Relaxed structures: P63/mmc AlTi4N3(0001) on Fm-3m TbAs(100)

15 cells of AlTi4N3(0001) on 7 of TbAs(100), with [1-210] along [01-3]; the film is strained by +3.5% and −0.4% in the plane and −0.8% along its normal. The learned potential PET-MAD placed the film on the substrate, for up to three pairs of terminations. DFT then relaxed up to 6 Å on each side of the interface, with the rest of the substrate held and the rest of the film rigid, and the same atoms of each slab alone.

The interface (15 Al, 28 As, 45 N, 28 Tb and 60 Ti atoms), relaxed in r2SCAN+rVV10:
176
Lattice="4.1182 8.2364 0 -12.3546 4.1182 0 0 0 34.56" pbc="T T F"
As -0.001 0.005 6.964
As -8.237 4.123 6.964
As -4.119 4.123 6.964
As -0.001 4.123 6.964
As -8.237 8.241 6.964
As -4.119 8.241 6.964
As -0.001 8.241 6.964
Tb -6.18 2.065 7.104
Tb -2.062 2.065 7.104
Tb -10.298 6.183 7.104
Tb -6.18 6.183 7.104
Tb -2.062 6.183 7.104
Tb 2.056 6.183 7.104
Tb -6.18 10.301 7.104
Tb 0 0.003 9.897
As -6.18 2.062 9.926
As -2.062 2.062 9.926
Tb -8.237 4.122 9.897
Tb -4.119 4.122 9.897
Tb 0 4.122 9.897
As -10.298 6.181 9.926
As -6.18 6.181 9.926
As -2.062 6.181 9.926
As 2.056 6.181 9.926
Tb -8.237 8.24 9.897
Tb -4.119 8.24 9.897
Tb 0 8.24 9.897
As -6.18 10.299 9.926
As -4.115 4.12 12.748
Tb -2.079 2.033 12.782
Tb -6.168 2.063 12.8
As -8.198 4.136 12.783
As -0.038 4.111 12.789
Tb -10.291 6.186 12.806
Tb -6.151 6.208 12.767
Tb -2.069 6.18 12.784
Tb 2.057 6.153 12.807
As -0.004 8.207 12.795
As 4.095 8.221 12.789
As -8.193 8.26 12.798
As -4.116 8.268 12.797
Tb -6.166 10.336 12.775
Tb -4.106 4.094 15.493
Tb -0.05 0.086 15.588
Tb -0.089 3.97 15.577
Tb -8.124 4.305 15.567
As -10.283 6.202 15.601
Tb -0.023 8.065 15.587
Tb -8.152 8.182 15.599
Tb -4.118 8.434 15.593
As -2.21 2.013 16.043
As -6.042 2.096 16.081
As 2.036 5.968 16.144
As -5.989 6.185 16.104
As -2.233 6.15 16.152
As -6.113 10.588 16.218
Ti -4.006 1.567 18.234
Ti -5.7 3.988 18.246
Ti -10.3 6.209 18.178
Ti -4.237 6.66 18.228
Ti -0.913 1.816 18.328
Ti -2.558 4.262 18.268
Ti -7.321 6.434 18.337
Ti -8.708 3.646 18.42
Ti 0.475 4.591 18.438
Ti -1.223 7.02 18.378
Ti 1.806 7.325 18.374
Ti -8.948 8.955 18.405
Ti -5.927 9.139 18.358
Ti -2.893 9.467 18.361
Ti -7.515 11.647 18.418
N -5.542 2.269 19.425
N -2.51 2.531 19.408
N 0.516 2.816 19.441
N -10.219 4.456 19.437
N -4.167 4.969 19.396
N -1.13 5.285 19.445
N -8.857 7.192 19.441
N -5.821 7.412 19.418
N -2.797 7.724 19.423
N -7.217 4.704 19.452
N 1.89 5.604 19.502
N 0.238 8.061 19.463
N 3.259 8.314 19.469
N -7.468 9.91 19.47
N -4.462 10.162 19.457
Ti -2.432 0.812 20.629
Ti -7.112 2.977 20.648
Ti -4.095 3.258 20.585
Ti -1.075 3.553 20.639
Ti -11.761 5.207 20.634
Ti -8.774 5.454 20.627
Ti -5.74 5.71 20.618
Ti -2.709 6 20.631
Ti -4.36 8.438 20.631
Ti -1.325 8.764 20.64
Ti 0.313 6.299 20.671
Ti -10.398 7.922 20.652
Ti -7.378 8.192 20.659
Ti -9.022 10.673 20.681
Ti -6.018 10.905 20.684
N -3.992 1.531 21.878
N -0.977 1.802 21.888
N -8.662 3.713 21.896
N -5.641 3.982 21.878
N -2.628 4.261 21.883
N 0.401 4.545 21.901
N -10.309 6.189 21.893
N -7.281 6.442 21.886
N -4.274 6.714 21.882
N -1.262 7.013 21.889
N 1.775 7.302 21.901
N -8.933 8.929 21.906
N -5.913 9.183 21.901
N -2.894 9.474 21.891
N -7.555 11.685 21.905
Ti -5.552 2.251 23.123
Ti -2.532 2.525 23.123
Ti 0.488 2.8 23.123
Ti -10.219 4.447 23.123
Ti -7.199 4.721 23.123
Ti -4.179 4.996 23.123
Ti -1.159 5.271 23.123
Ti 1.861 5.545 23.123
Ti -8.846 7.192 23.123
Ti -5.826 7.467 23.123
Ti -2.806 7.742 23.123
Ti 0.214 8.016 23.123
Ti 3.234 8.291 23.123
Ti -7.474 9.938 23.123
Ti -4.454 10.212 23.123
N -7.112 2.982 24.309
N -4.091 3.256 24.309
N -1.071 3.531 24.309
N -11.779 5.178 24.309
N -8.759 5.453 24.309
N -5.739 5.727 24.309
N -2.719 6.002 24.309
N 0.301 6.276 24.309
N -10.406 7.923 24.309
N -7.386 8.198 24.309
N -4.366 8.473 24.309
N -1.346 8.747 24.309
N 1.674 9.022 24.309
N -9.033 10.669 24.309
N -6.013 10.944 24.309
Ti -4.008 1.515 25.443
Ti -0.988 1.79 25.443
Ti -8.676 3.712 25.443
Ti -5.656 3.986 25.443
Ti -2.636 4.261 25.443
Ti 0.384 4.535 25.443
Ti -10.323 6.183 25.443
Ti -7.303 6.457 25.443
Ti -4.283 6.732 25.443
Ti -1.263 7.006 25.443
Ti 1.757 7.281 25.443
Ti -8.95 8.928 25.443
Ti -5.93 9.203 25.443
Ti -2.91 9.477 25.443
Ti -7.578 11.674 25.443
Al -5.592 2.235 27.651
Al -2.572 2.509 27.651
Al 0.448 2.784 27.651
Al -10.259 4.431 27.651
Al -7.24 4.705 27.651
Al -4.22 4.98 27.651
Al -1.2 5.255 27.651
Al 1.821 5.529 27.651
Al -8.887 7.176 27.651
Al -5.867 7.451 27.651
Al -2.847 7.726 27.651
Al 0.173 8 27.651
Al 3.193 8.275 27.651
Al -7.514 9.922 27.651
Al -4.494 10.196 27.651

The strained slab of P63/mmc AlTi4N3(0001) alone (15 Al, 45 N and 60 Ti atoms), relaxed in r2SCAN+rVV10:
120
Lattice="4.1182 8.2364 0 -12.3546 4.1182 0 0 0 22.4" pbc="T T F"
Ti -3.994 1.52 6.551
Ti -0.974 1.794 6.551
Ti -8.661 3.716 6.551
Ti -5.642 3.99 6.551
Ti -2.621 4.265 6.551
Ti 0.399 4.539 6.551
Ti -10.309 6.187 6.551
Ti -7.289 6.461 6.551
Ti -4.269 6.736 6.551
Ti -1.249 7.01 6.551
Ti 1.771 7.285 6.551
Ti -8.936 8.932 6.551
Ti -5.916 9.207 6.551
Ti -2.896 9.482 6.551
Ti -7.563 11.678 6.551
N -5.55 2.251 7.641
N -2.53 2.526 7.641
N 0.49 2.8 7.641
N -10.218 4.448 7.641
N -7.198 4.722 7.641
N -4.178 4.997 7.641
N -1.158 5.271 7.641
N 1.862 5.546 7.641
N -8.845 7.193 7.641
N -5.825 7.468 7.641
N -2.805 7.742 7.641
N 0.215 8.017 7.641
N 3.235 8.291 7.641
N -7.472 9.939 7.641
N -4.452 10.213 7.641
Ti -7.113 2.984 8.852
Ti -4.093 3.259 8.852
Ti -1.073 3.534 8.852
Ti -11.78 5.181 8.852
Ti -8.76 5.455 8.852
Ti -5.74 5.73 8.852
Ti -2.72 6.004 8.852
Ti 0.3 6.279 8.852
Ti -10.407 7.926 8.852
Ti -7.387 8.201 8.852
Ti -4.367 8.475 8.852
Ti -1.347 8.75 8.852
Ti 1.673 9.024 8.852
Ti -9.035 10.672 8.852
Ti -6.015 10.946 8.852
N -3.999 1.52 10.103
N -0.979 1.795 10.103
N -8.667 3.717 10.103
N -5.647 3.991 10.103
N -2.627 4.266 10.103
N 0.393 4.54 10.103
N -10.314 6.188 10.103
N -7.294 6.462 10.103
N -4.274 6.737 10.103
N -1.254 7.011 10.103
N 1.766 7.286 10.103
N -8.941 8.933 10.103
N -5.921 9.208 10.103
N -2.901 9.482 10.103
N -7.569 11.679 10.103
Ti -5.556 2.254 11.325
Ti -2.537 2.529 11.325
Ti 0.483 2.803 11.325
Ti -10.224 4.45 11.325
Ti -7.204 4.725 11.325
Ti -4.184 5 11.325
Ti -1.164 5.274 11.325
Ti 1.856 5.549 11.325
Ti -8.851 7.196 11.325
Ti -5.831 7.47 11.325
Ti -2.811 7.745 11.325
Ti 0.209 8.02 11.325
Ti 3.229 8.294 11.325
Ti -7.478 9.941 11.325
Ti -4.458 10.216 11.325
N -7.116 2.985 12.511
N -4.096 3.26 12.511
N -1.076 3.534 12.511
N -11.784 5.182 12.511
N -8.764 5.456 12.511
N -5.744 5.731 12.511
N -2.724 6.005 12.511
N 0.297 6.28 12.511
N -10.411 7.927 12.511
N -7.391 8.201 12.511
N -4.371 8.476 12.511
N -1.351 8.751 12.511
N 1.669 9.025 12.511
N -9.038 10.672 12.511
N -6.018 10.947 12.511
Ti -4.013 1.519 13.646
Ti -0.993 1.793 13.646
Ti -8.68 3.715 13.646
Ti -5.66 3.99 13.646
Ti -2.64 4.264 13.646
Ti 0.38 4.539 13.646
Ti -10.328 6.186 13.646
Ti -7.308 6.461 13.646
Ti -4.288 6.735 13.646
Ti -1.268 7.01 13.646
Ti 1.752 7.284 13.646
Ti -8.955 8.931 13.646
Ti -5.935 9.206 13.646
Ti -2.915 9.481 13.646
Ti -7.582 11.677 13.646
Al -5.597 2.238 15.854
Al -2.577 2.513 15.854
Al 0.443 2.787 15.854
Al -10.264 4.434 15.854
Al -7.244 4.709 15.854
Al -4.224 4.983 15.854
Al -1.204 5.258 15.854
Al 1.816 5.532 15.854
Al -8.892 7.18 15.854
Al -5.872 7.454 15.854
Al -2.852 7.729 15.854
Al 0.169 8.003 15.854
Al 3.189 8.278 15.854
Al -7.519 9.925 15.854
Al -4.499 10.2 15.854

The interface (15 Al, 28 As, 45 N, 28 Tb and 60 Ti atoms), relaxed in r2SCAN+rVV10:
176
Lattice="4.1182 8.2364 0 -12.3546 4.1182 0 0 0 33.6" pbc="T T F"
As -0.001 0.005 6.5
As -8.237 4.123 6.5
As -4.119 4.123 6.5
As -0.001 4.123 6.5
As -8.237 8.241 6.5
As -4.119 8.241 6.5
As -0.001 8.241 6.5
Tb -6.18 2.065 6.64
Tb -2.062 2.065 6.64
Tb -10.298 6.183 6.64
Tb -6.18 6.183 6.64
Tb -2.062 6.183 6.64
Tb 2.056 6.183 6.64
Tb -6.18 10.301 6.64
Tb 0 0.003 9.433
Tb -8.237 4.122 9.433
Tb -4.119 4.122 9.433
Tb 0 4.122 9.433
Tb -8.237 8.24 9.433
Tb -4.119 8.24 9.433
Tb 0 8.24 9.433
As -6.18 2.062 9.462
As -2.062 2.062 9.462
As -10.298 6.181 9.462
As -6.18 6.181 9.462
As -2.062 6.181 9.462
As 2.056 6.181 9.462
As -6.18 10.299 9.462
As -0.005 0.018 12.313
Tb -6.178 2.064 12.335
Tb -2.067 2.071 12.342
As -8.24 4.126 12.308
As -4.131 4.119 12.321
As -0.01 4.133 12.338
Tb -10.316 6.189 12.35
Tb -6.2 6.191 12.325
Tb -2.055 6.191 12.334
As -0.022 8.248 12.323
As -8.254 8.251 12.335
As -4.141 8.257 12.306
Tb -6.202 10.308 12.338
Tb 2.042 6.191 12.354
Tb -8.281 4.119 15.087
Tb -4.113 4.201 15.107
Tb -8.331 8.232 15.148
Tb -4.127 8.224 15.088
Tb 4.059 8.243 15.111
Tb 0.009 8.288 15.138
Tb 0.031 4.137 15.166
As -2.067 2.072 15.282
As -6.21 6.191 15.268
As -2.066 6.227 15.315
As -10.331 6.145 15.413
As 2.036 6.256 15.352
As -6.214 10.316 15.355
As -6.209 2.08 15.477
Al -2.41 1.298 17.743
Al -5.758 6.077 17.782
Al -2.774 6.331 17.814
Al 0.261 6.355 17.828
Al -1.52 9.183 17.841
Al -6.015 11.231 17.826
Al 0.642 1.438 17.865
Al -7.205 3.288 17.917
Al 1.895 4.099 17.9
Al -8.802 5.649 17.857
Al 3.226 6.664 17.856
Al -4.171 3.567 18.031
Al -1.099 3.875 17.983
Al -7.436 8.515 17.996
Al -4.47 8.735 18.026
Ti 0.205 8.321 19.936
Ti -0.903 0.354 19.977
Ti -10.238 4.742 20.044
Ti -5.584 2.559 20.074
Ti -2.549 2.829 20.068
Ti 0.47 3.083 20.095
Ti -7.207 5.036 20.071
Ti -4.202 5.326 20.075
Ti -1.193 5.584 20.079
Ti 1.834 5.84 20.057
Ti -8.875 7.469 20.083
Ti -5.858 7.762 20.097
Ti -2.816 8.047 20.07
Ti -7.495 10.238 20.058
Ti -4.481 10.511 20.07
N -4.014 1.809 21.176
N -0.995 2.078 21.192
N -8.678 4.022 21.204
N -5.657 4.298 21.207
N -2.651 4.568 21.203
N 0.371 4.841 21.205
N -10.332 6.475 21.208
N -7.32 6.759 21.215
N -4.284 7.053 21.22
N -1.246 7.332 21.182
N 1.747 7.601 21.158
N -8.959 9.228 21.2
N -5.942 9.505 21.21
N -2.922 9.778 21.204
N -7.595 11.985 21.18
Ti -2.455 1.082 22.367
Ti 0.562 1.354 22.385
Ti -7.121 3.289 22.397
Ti -4.099 3.567 22.393
Ti -1.083 3.841 22.402
Ti 1.936 4.115 22.404
Ti -8.772 5.753 22.397
Ti -5.751 6.03 22.404
Ti -2.729 6.309 22.4
Ti 0.293 6.594 22.376
Ti 3.318 6.863 22.374
Ti -7.404 8.504 22.401
Ti -4.372 8.779 22.398
Ti -1.338 9.049 22.378
Ti -6.022 11.251 22.389
N -0.898 0.357 23.628
N -5.565 2.553 23.628
N -2.545 2.828 23.628
N 0.475 3.102 23.628
N -10.232 4.75 23.628
N -7.212 5.024 23.628
N -4.192 5.299 23.628
N -1.172 5.573 23.628
N 1.848 5.848 23.628
N -8.86 7.495 23.628
N -5.84 7.769 23.628
N -2.82 8.044 23.628
N 0.201 8.319 23.628
N -7.487 10.24 23.628
N -4.467 10.515 23.628
Ti -4.006 1.823 24.854
Ti -0.986 2.097 24.854
Ti -8.673 4.019 24.854
Ti -5.653 4.293 24.854
Ti -2.633 4.568 24.854
Ti 0.387 4.843 24.854
Ti -10.32 6.49 24.854
Ti -7.3 6.764 24.854
Ti -4.28 7.039 24.854
Ti -1.26 7.314 24.854
Ti 1.76 7.588 24.854
Ti -8.947 9.235 24.854
Ti -5.928 9.51 24.854
Ti -2.907 9.784 24.854
Ti -7.575 11.981 24.854
N -2.444 1.091 26.07
N 0.576 1.366 26.07
N -7.111 3.288 26.07
N -4.091 3.562 26.07
N -1.071 3.837 26.07
N 1.949 4.111 26.07
N -8.758 5.759 26.07
N -5.738 6.033 26.07
N -2.718 6.308 26.07
N 0.302 6.582 26.07
N 3.322 6.857 26.07
N -7.386 8.504 26.07
N -4.366 8.779 26.07
N -1.346 9.053 26.07
N -6.013 11.25 26.07
Ti -0.882 0.355 27.173
Ti -5.549 2.551 27.173
Ti -2.529 2.826 27.173
Ti 0.491 3.101 27.173
Ti -10.216 4.748 27.173
Ti -7.196 5.022 27.173
Ti -4.176 5.297 27.173
Ti -1.156 5.572 27.173
Ti 1.864 5.846 27.173
Ti -8.843 7.493 27.173
Ti -5.823 7.768 27.173
Ti -2.803 8.042 27.173
Ti 0.217 8.317 27.173
Ti -7.471 10.239 27.173
Ti -4.451 10.513 27.173

The strained slab of P63/mmc AlTi4N3(0001) alone (15 Al, 45 N and 60 Ti atoms), relaxed in r2SCAN+rVV10:
120
Lattice="4.1182 8.2364 0 -12.3546 4.1182 0 0 0 22.4" pbc="T T F"
Al -2.5 1.1 6.538
Al 0.52 1.374 6.538
Al -7.167 3.296 6.538
Al -4.147 3.57 6.538
Al -1.127 3.845 6.538
Al 1.893 4.119 6.538
Al -8.814 5.767 6.538
Al -5.794 6.041 6.538
Al -2.774 6.316 6.538
Al 0.246 6.59 6.538
Al 3.266 6.865 6.538
Al -7.442 8.512 6.538
Al -4.421 8.787 6.538
Al -1.401 9.061 6.538
Al -6.069 11.258 6.538
Ti -0.918 0.371 8.737
Ti -5.585 2.568 8.737
Ti -2.565 2.842 8.736
Ti 0.455 3.117 8.736
Ti -10.252 4.764 8.736
Ti -7.232 5.039 8.737
Ti -4.212 5.313 8.736
Ti -1.192 5.588 8.736
Ti 1.828 5.862 8.736
Ti -8.879 7.51 8.736
Ti -5.859 7.784 8.736
Ti -2.839 8.059 8.737
Ti 0.181 8.333 8.736
Ti -7.507 10.255 8.736
Ti -4.487 10.53 8.736
N -4.025 1.837 9.881
N -1.005 2.112 9.881
N -8.693 4.034 9.881
N -5.672 4.308 9.881
N -2.652 4.583 9.881
N 0.368 4.857 9.881
N -10.34 6.505 9.881
N -7.32 6.779 9.881
N -4.3 7.054 9.881
N -1.28 7.328 9.881
N 1.74 7.603 9.881
N -8.967 9.25 9.881
N -5.947 9.524 9.881
N -2.927 9.799 9.881
N -7.594 11.995 9.881
Ti -2.462 1.106 11.083
Ti 0.558 1.381 11.082
Ti -7.129 3.303 11.083
Ti -4.109 3.577 11.082
Ti -1.089 3.852 11.083
Ti 1.931 4.126 11.083
Ti -8.777 5.774 11.083
Ti -5.757 6.048 11.083
Ti -2.737 6.323 11.083
Ti 0.283 6.597 11.083
Ti 3.303 6.872 11.083
Ti -7.404 8.519 11.083
Ti -4.384 8.793 11.083
Ti -1.364 9.068 11.083
Ti -6.032 11.264 11.082
N -0.904 0.373 12.308
N -5.572 2.569 12.308
N -2.552 2.844 12.308
N 0.468 3.119 12.308
N -10.239 4.766 12.308
N -7.219 5.04 12.308
N -4.199 5.315 12.308
N -1.179 5.589 12.308
N 1.841 5.864 12.308
N -8.866 7.511 12.308
N -5.846 7.786 12.308
N -2.826 8.06 12.308
N 0.194 8.335 12.308
N -7.494 10.257 12.308
N -4.474 10.531 12.308
Ti -4.012 1.839 13.534
Ti -0.992 2.113 13.534
Ti -8.68 4.035 13.534
Ti -5.66 4.31 13.534
Ti -2.64 4.584 13.534
Ti 0.38 4.859 13.534
Ti -10.327 6.506 13.534
Ti -7.307 6.781 13.534
Ti -4.287 7.055 13.534
Ti -1.267 7.33 13.534
Ti 1.753 7.604 13.534
Ti -8.954 9.252 13.534
Ti -5.934 9.526 13.534
Ti -2.914 9.801 13.534
Ti -7.581 11.997 13.534
N -2.451 1.108 14.751
N 0.569 1.382 14.751
N -7.118 3.304 14.751
N -4.098 3.579 14.751
N -1.078 3.853 14.751
N 1.942 4.128 14.751
N -8.765 5.775 14.751
N -5.745 6.05 14.751
N -2.725 6.324 14.751
N 0.295 6.599 14.751
N 3.315 6.873 14.751
N -7.393 8.521 14.751
N -4.372 8.795 14.751
N -1.353 9.07 14.751
N -6.02 11.266 14.751
Ti -0.888 0.371 15.853
Ti -5.556 2.568 15.853
Ti -2.536 2.842 15.853
Ti 0.484 3.117 15.853
Ti -10.223 4.764 15.853
Ti -7.203 5.039 15.853
Ti -4.183 5.313 15.853
Ti -1.163 5.588 15.853
Ti 1.857 5.862 15.853
Ti -8.85 7.51 15.853
Ti -5.83 7.784 15.853
Ti -2.81 8.059 15.853
Ti 0.21 8.333 15.853
Ti -7.477 10.255 15.853
Ti -4.457 10.53 15.853
